Relaxed structures: Fm-3m Au(100) on Fdd2 Sr3P4(010)

10 cells of Au(100) on 2 of Sr3P4(010), with [011] along [001]; the film is strained by +0.4% and −1.8% in the plane and +1.1% along its normal. The learned potential PET-MAD placed the film on the substrate, for up to three pairs of terminations. DFT then relaxed up to 6 Å on each side of the interface, with the rest of the substrate held and the rest of the film rigid, and the same atoms of each slab alone.

The interface (Au60P48Sr36), relaxed in r2SCAN+rVV10:
144
Lattice="5.837 0 0 0 14.2711 0 0 0 50.4" pbc="T T F"
Sr 5.723 0.204 6.73
P 2.808 1.28 6.708
Sr 2.804 7.339 6.73
P 5.727 8.416 6.708
P 1.488 4.746 7.921
P 4.407 11.881 7.921
P 1.476 2.476 8.02
P 4.395 9.612 8.02
Sr 4.351 3.476 8.208
Sr 1.432 10.611 8.208
P 2.854 5.839 9.358
P 5.773 12.974 9.358
Sr 5.805 7.068 9.469
Sr 2.886 14.204 9.469
Sr 1.475 3.547 10.952
Sr 4.394 10.682 10.952
P 4.332 2.248 11.056
P 1.413 9.384 11.056
Sr 5.815 0 12.389
P 2.909 1.151 12.369
P 5.828 5.984 12.408
Sr 2.897 7.136 12.389
P 5.828 8.287 12.369
P 2.909 13.12 12.408
P 1.404 4.876 13.725
P 4.322 12.012 13.725
Sr 4.386 3.6 13.807
Sr 1.467 10.736 13.807
Sr 2.927 0.033 15.31
Sr 0.008 7.168 15.31
P 5.782 1.308 15.392
P 2.863 8.444 15.392
P 4.368 2.417 16.708
Sr 1.438 3.568 16.728
P 4.368 4.719 16.747
P 1.45 9.552 16.708
Sr 4.356 10.703 16.728
P 1.45 11.854 16.747
P 5.782 5.827 18.064
Sr 2.927 7.103 18.146
P 2.863 12.963 18.064
Sr 0.008 14.238 18.146
Sr 4.386 3.535 19.649
Sr 1.467 10.671 19.649
P 1.404 2.259 19.73
P 4.322 9.395 19.73
P 5.828 1.151 21.047
P 2.909 8.287 21.047
Sr 2.897 0 21.067
P 2.909 5.984 21.086
Sr 5.815 7.136 21.067
P 5.828 13.12 21.086
P 4.322 4.876 22.403
P 1.404 12.012 22.403
Sr 1.467 3.6 22.485
Sr 4.386 10.736 22.485
Sr 0.008 0.033 23.987
Sr 2.927 7.168 23.987
P 2.863 1.308 24.069
P 5.782 8.444 24.069
P 1.45 2.417 25.386
Sr 4.356 3.568 25.406
P 1.45 4.719 25.425
P 4.368 9.552 25.386
Sr 1.438 10.703 25.406
P 4.368 11.854 25.425
P 5.788 12.968 26.749
P 2.872 5.814 26.758
Sr 5.828 7.079 26.782
Sr 2.928 14.241 26.853
Sr 1.443 3.549 28.329
P 1.416 9.346 28.294
Sr 4.36 10.697 28.272
P 4.343 2.239 28.443
P 5.79 8.33 29.642
P 0.015 6.111 29.702
P 2.897 1.17 29.791
P 2.916 13.201 29.767
Sr 2.913 7.339 30.017
Sr 5.811 0.115 30.166
Sr 1.305 10.758 30.896
Sr 4.174 3.827 30.987
P 4.163 11.922 31.131
P 1.216 5.071 31.296
Au 2.802 6.07 33.056
Au 2.817 8.897 33.121
Au 5.665 6.045 33.162
Au 5.732 8.929 33.183
Au 2.865 11.896 33.247
Au 2.865 0.471 33.273
Au 5.799 0.467 33.314
Au 5.747 11.961 33.261
Au 0.024 3.185 33.451
Au 2.858 3.202 33.581
Au 4.263 7.483 35.192
Au 1.379 10.373 35.206
Au 1.354 7.533 35.275
Au 4.302 10.342 35.28
Au 1.419 13.196 35.328
Au 1.389 4.739 35.43
Au 4.322 4.714 35.389
Au 4.308 13.223 35.41
Au 1.411 1.757 35.502
Au 4.346 1.774 35.459
Au 2.841 8.937 37.339
Au 2.868 3.263 37.447
Au 5.774 3.254 37.442
Au 2.854 6.139 37.41
Au 5.754 6.136 37.415
Au 5.755 8.943 37.358
Au 2.845 11.74 37.391
Au 5.782 11.753 37.393
Au 2.859 0.339 37.456
Au 5.786 0.332 37.455
Au 1.395 1.801 39.472
Au 4.313 1.801 39.472
Au 1.395 4.655 39.472
Au 4.313 4.655 39.472
Au 1.395 7.509 39.472
Au 4.313 7.509 39.472
Au 1.395 10.364 39.472
Au 4.313 10.364 39.472
Au 1.395 13.218 39.472
Au 4.313 13.218 39.472
Au 2.85 0.366 41.565
Au 5.769 0.366 41.565
Au 2.85 3.22 41.565
Au 5.769 3.22 41.565
Au 2.85 6.075 41.565
Au 5.769 6.075 41.565
Au 2.85 8.929 41.565
Au 5.769 8.929 41.565
Au 2.85 11.783 41.565
Au 5.769 11.783 41.565
Au 1.392 1.795 43.632
Au 4.311 1.795 43.632
Au 1.392 4.649 43.632
Au 4.311 4.649 43.632
Au 1.392 7.503 43.632
Au 4.311 7.503 43.632
Au 1.392 10.357 43.632
Au 4.311 10.357 43.632
Au 1.392 13.212 43.632
Au 4.311 13.212 43.632

The strained slab of Fm-3m Au(100) alone (Au60), relaxed in r2SCAN+rVV10:
60
Lattice="5.837 0 0 0 14.2711 0 0 0 24" pbc="T T F"
Au 2.859 0.367 6.894
Au 5.777 0.368 6.894
Au 2.86 3.221 6.894
Au 5.777 3.222 6.894
Au 2.859 6.075 6.894
Au 5.777 6.076 6.894
Au 2.86 8.93 6.894
Au 5.778 8.93 6.894
Au 2.859 11.784 6.894
Au 5.778 11.784 6.894
Au 1.399 1.795 8.931
Au 4.317 1.794 8.931
Au 1.398 4.649 8.93
Au 4.317 4.649 8.931
Au 1.399 7.503 8.93
Au 4.317 7.503 8.93
Au 1.399 10.357 8.931
Au 4.318 10.357 8.93
Au 1.399 13.211 8.931
Au 4.317 13.211 8.93
Au 2.856 0.367 10.984
Au 5.775 0.368 10.984
Au 2.856 3.222 10.984
Au 5.774 3.222 10.984
Au 2.856 6.076 10.984
Au 5.774 6.076 10.983
Au 2.856 8.93 10.984
Au 5.775 8.93 10.984
Au 2.856 11.784 10.984
Au 5.775 11.785 10.984
Au 1.395 1.794 13.042
Au 4.314 1.794 13.042
Au 1.395 4.649 13.042
Au 4.314 4.649 13.042
Au 1.395 7.503 13.042
Au 4.314 7.503 13.042
Au 1.395 10.357 13.042
Au 4.314 10.357 13.042
Au 1.395 13.211 13.042
Au 4.314 13.211 13.042
Au 2.85 0.359 15.135
Au 5.769 0.359 15.135
Au 2.85 3.214 15.135
Au 5.769 3.214 15.135
Au 2.85 6.068 15.135
Au 5.769 6.068 15.135
Au 2.85 8.922 15.135
Au 5.769 8.922 15.135
Au 2.85 11.776 15.135
Au 5.769 11.776 15.135
Au 1.393 1.788 17.202
Au 4.311 1.788 17.202
Au 1.393 4.642 17.202
Au 4.311 4.642 17.202
Au 1.393 7.496 17.202
Au 4.311 7.496 17.202
Au 1.393 10.351 17.202
Au 4.311 10.351 17.202
Au 1.393 13.205 17.202
Au 4.311 13.205 17.202
